Relaxed structures from a DFT study of Os on Ir's site at the 1/2⟨110⟩ edge dislocation in Ir (Fm-3m)

They can include metastable forms and reference structures, such as a clean host or a free molecule. Learned potentials proposed many of the starting structures, and made any amorphous part.

The defect in the perfect supercell (Ir287Os), relaxed in PBEsol with the first 48 atoms held:
288
Lattice="21.6691 0 0 10.8345 19.9043 0 0 0 9.383" pbc="T T T"
Ir 5.417 6.635 0
Ir 8.126 6.635 0
Ir 10.835 6.635 0
Ir 13.543 6.635 0
Ir 9.48 2.212 0.782
Ir 17.606 8.846 0.782
Ir 20.315 8.846 0.782
Ir 23.023 8.846 0.782
Ir 20.315 15.481 0.782
Ir 8.126 4.423 1.564
Ir 10.835 4.423 1.564
Ir 18.96 11.058 1.564
Ir 21.669 11.058 1.564
Ir 9.48 0 2.346
Ir 6.772 6.635 2.346
Ir 9.48 6.635 2.346
Ir 12.189 6.635 2.346
Ir 20.315 13.27 2.346
Ir 16.252 8.846 3.128
Ir 18.96 8.846 3.128
Ir 21.669 8.846 3.128
Ir 24.378 8.846 3.128
Ir 9.48 4.423 3.91
Ir 20.315 11.058 3.91
Ir 5.417 6.635 4.692
Ir 8.126 6.635 4.692
Ir 10.835 6.635 4.692
Ir 13.543 6.635 4.692
Ir 9.48 2.212 5.473
Ir 17.606 8.846 5.473
Ir 20.315 8.846 5.473
Ir 23.023 8.846 5.473
Ir 20.315 15.481 5.473
Ir 8.126 4.423 6.255
Ir 10.835 4.423 6.255
Ir 18.96 11.058 6.255
Ir 21.669 11.058 6.255
Ir 9.48 0 7.037
Ir 6.772 6.635 7.037
Ir 9.48 6.635 7.037
Ir 12.189 6.635 7.037
Ir 20.315 13.27 7.037
Ir 16.252 8.846 7.819
Ir 18.96 8.846 7.819
Ir 21.669 8.846 7.819
Ir 24.378 8.846 7.819
Ir 9.48 4.423 8.601
Ir 20.315 11.058 8.601
Ir 2.706 0 0
Ir 5.417 0 0
Ir 8.126 0 0
Ir 10.834 0 0
Ir 13.544 0 0
Ir 16.254 -0.001 0
Ir 16.252 6.635 0
Ir 18.961 6.634 0
Ir 21.669 6.635 0
Ir 24.377 6.635 0
Ir 8.127 13.272 0
Ir 10.834 13.272 0
Ir 13.542 13.27 0
Ir 16.252 13.27 0
Ir 18.961 13.27 0
Ir 21.669 13.269 0
Ir 24.378 13.269 0
Ir 27.087 13.27 0
Ir 1.358 2.217 0.783
Ir 4.063 2.211 0.782
Ir 6.772 2.212 0.782
Ir 12.188 2.212 0.782
Ir 14.897 2.211 0.782
Ir 17.603 2.217 0.783
Ir 20.315 2.209 0.781
Ir 6.772 8.846 0.782
Ir 9.48 8.847 0.782
Ir 12.189 8.846 0.782
Ir 14.897 8.846 0.782
Ir 25.732 8.846 0.782
Ir 9.48 15.492 0.775
Ir 12.191 15.48 0.783
Ir 14.897 15.482 0.781
Ir 17.606 15.481 0.782
Ir 23.024 15.481 0.782
Ir 25.733 15.481 0.781
Ir 28.439 15.479 0.784
Ir 2.709 4.424 1.564
Ir 5.418 4.423 1.564
Ir 13.543 4.423 1.564
Ir 16.251 4.424 1.564
Ir 18.961 4.423 1.563
Ir 21.669 4.423 1.563
Ir 8.126 11.058 1.564
Ir 10.835 11.058 1.564
Ir 13.543 11.058 1.564
Ir 16.252 11.058 1.564
Ir 24.378 11.057 1.563
Ir 27.086 11.058 1.564
Ir 10.827 17.693 1.553
Ir 13.542 17.693 1.562
Ir 16.252 17.693 1.564
Ir 18.961 17.693 1.564
Ir 21.669 17.693 1.564
Ir 24.378 17.693 1.564
Ir 27.087 17.693 1.561
Ir 29.802 17.693 1.552
Ir 1.353 -0.001 2.344
Ir 4.062 -0.001 2.345
Ir 6.771 0 2.346
Ir 12.189 0 2.346
Ir 14.899 -0.001 2.345
Ir 17.608 -0.001 2.344
Ir 20.314 0.001 2.349
Ir 4.062 6.633 2.346
Ir 14.898 6.634 2.346
Ir 17.606 6.635 2.346
Ir 20.315 6.634 2.347
Ir 23.023 6.635 2.346
Ir 9.48 13.264 2.35
Ir 12.188 13.271 2.346
Ir 14.898 13.269 2.345
Ir 17.606 13.27 2.346
Ir 23.024 13.27 2.346
Ir 25.732 13.269 2.345
Ir 28.442 13.27 2.345
Ir 2.708 2.211 3.128
Ir 5.417 2.212 3.128
Ir 8.126 2.212 3.127
Ir 10.835 2.212 3.128
Ir 13.543 2.211 3.128
Ir 16.252 2.211 3.127
Ir 18.96 2.21 3.127
Ir 21.669 2.211 3.127
Ir 5.417 8.846 3.127
Ir 8.126 8.846 3.128
Ir 10.835 8.846 3.127
Ir 13.543 8.846 3.127
Ir 10.834 15.483 3.127
Ir 13.542 15.482 3.128
Ir 16.252 15.481 3.128
Ir 18.96 15.481 3.127
Ir 21.669 15.481 3.127
Ir 24.378 15.481 3.128
Ir 27.087 15.482 3.127
Ir 29.796 15.483 3.127
Ir 4.063 4.423 3.91
Ir 6.772 4.423 3.91
Ir 12.189 4.423 3.91
Ir 14.897 4.423 3.91
Ir 17.606 4.422 3.909
Ir 20.315 4.424 3.909
Ir 23.023 4.422 3.909
Ir 6.772 11.059 3.91
Ir 9.48 11.057 3.911
Ir 12.189 11.059 3.91
Ir 14.898 11.058 3.909
Ir 17.606 11.058 3.909
Ir 23.023 11.058 3.909
Ir 25.732 11.058 3.909
Ir 12.196 17.693 3.91
Ir 14.898 17.693 3.91
Ir 17.607 17.693 3.91
Ir 20.315 17.693 3.91
Ir 23.022 17.693 3.909
Ir 25.732 17.693 3.909
Ir 28.434 17.693 3.91
Ir 31.149 17.693 3.91
Ir 2.708 -0.001 4.692
Ir 5.417 0 4.691
Ir 8.126 0 4.692
Ir 10.835 0 4.692
Ir 13.543 0 4.691
Ir 16.253 -0.001 4.691
Ir 16.252 6.635 4.692
Ir 18.96 6.635 4.692
Ir 21.669 6.635 4.692
Ir 24.378 6.635 4.692
Ir 8.126 13.271 4.692
Ir 10.835 13.271 4.692
Ir 13.543 13.27 4.692
Ir 16.252 13.27 4.691
Ir 18.96 13.27 4.691
Ir 21.669 13.27 4.692
Ir 24.378 13.27 4.691
Ir 27.087 13.27 4.691
Ir 10.834 19.902 4.692
Ir 29.796 19.902 4.692
Ir 1.353 2.211 5.474
Ir 4.063 2.212 5.474
Ir 6.771 2.212 5.473
Ir 12.189 2.211 5.473
Ir 14.897 2.212 5.474
Ir 17.607 2.21 5.473
Ir 20.315 2.216 5.47
Ir 6.772 8.846 5.473
Ir 9.48 8.847 5.472
Ir 12.189 8.846 5.473
Ir 14.897 8.848 5.474
Ir 25.733 8.848 5.474
Ir 9.48 15.48 5.47
Ir 12.187 15.482 5.475
Ir 14.897 15.482 5.474
Ir 17.606 15.481 5.473
Ir 23.024 15.481 5.474
Ir 25.733 15.482 5.474
Ir 28.442 15.482 5.475
Ir 2.709 4.423 6.255
Ir 5.417 4.423 6.256
Ir 13.543 4.423 6.256
Ir 16.252 4.423 6.255
Ir 18.96 4.423 6.255
Ir 21.669 4.423 6.255
Ir 8.126 11.058 6.256
Ir 10.834 11.058 6.256
Ir 13.544 11.057 6.255
Ir 16.252 11.058 6.256
Ir 24.377 11.058 6.255
Ir 27.086 11.057 6.255
Ir 10.828 17.693 6.267
Ir 13.542 17.693 6.258
Ir 16.252 17.693 6.255
Ir 18.961 17.693 6.255
Ir 21.669 17.693 6.255
Ir 24.378 17.693 6.255
Ir 27.088 17.692 6.258
Ir 29.802 17.692 6.266
Ir 1.356 0.002 7.036
Ir 4.062 -0.001 7.038
Ir 6.771 0 7.038
Ir 12.189 0 7.037
Ir 14.898 -0.001 7.038
Ir 17.605 0.001 7.036
Ir 4.063 6.635 7.037
Ir 14.898 6.635 7.037
Ir 17.606 6.635 7.037
Ir 20.315 6.635 7.037
Ir 23.023 6.635 7.037
Ir 9.48 13.272 7.038
Ir 12.192 13.264 7.036
Ir 14.898 13.27 7.037
Ir 17.607 13.269 7.037
Ir 23.023 13.269 7.037
Ir 25.732 13.27 7.037
Ir 28.437 13.264 7.036
Ir 31.149 19.893 7.045
Ir 2.708 2.211 7.819
Ir 5.417 2.212 7.819
Ir 8.126 2.212 7.819
Ir 10.835 2.212 7.819
Ir 13.543 2.211 7.819
Ir 16.253 2.211 7.819
Ir 18.961 2.209 7.819
Ir 21.668 2.209 7.819
Ir 5.418 8.846 7.819
Ir 8.126 8.847 7.819
Ir 10.834 8.847 7.819
Ir 13.543 8.846 7.819
Ir 10.828 15.492 7.823
Ir 13.541 15.482 7.819
Ir 16.252 15.481 7.819
Ir 18.961 15.481 7.819
Ir 21.669 15.481 7.819
Ir 24.378 15.481 7.819
Ir 27.089 15.481 7.819
Ir 29.802 15.492 7.823
Ir 4.063 4.423 8.601
Ir 6.772 4.423 8.601
Ir 12.188 4.423 8.601
Ir 14.898 4.423 8.601
Ir 17.606 4.423 8.601
Ir 20.315 4.421 8.601
Ir 23.023 4.423 8.601
Ir 6.772 11.058 8.602
Ir 9.48 11.059 8.601
Ir 12.189 11.058 8.601
Ir 14.897 11.058 8.601
Ir 17.607 11.058 8.601
Ir 23.023 11.058 8.601
Ir 25.732 11.058 8.601
Ir 12.175 17.693 8.601
Ir 14.902 17.693 8.601
Ir 17.607 17.693 8.601
Ir 20.315 17.693 8.601
Ir 23.023 17.693 8.601
Ir 25.727 17.693 8.601
Ir 28.454 17.693 8.601
Os 31.149 17.692 8.601
Ir 10.828 19.893 9.38
Ir 29.801 19.893 9.379
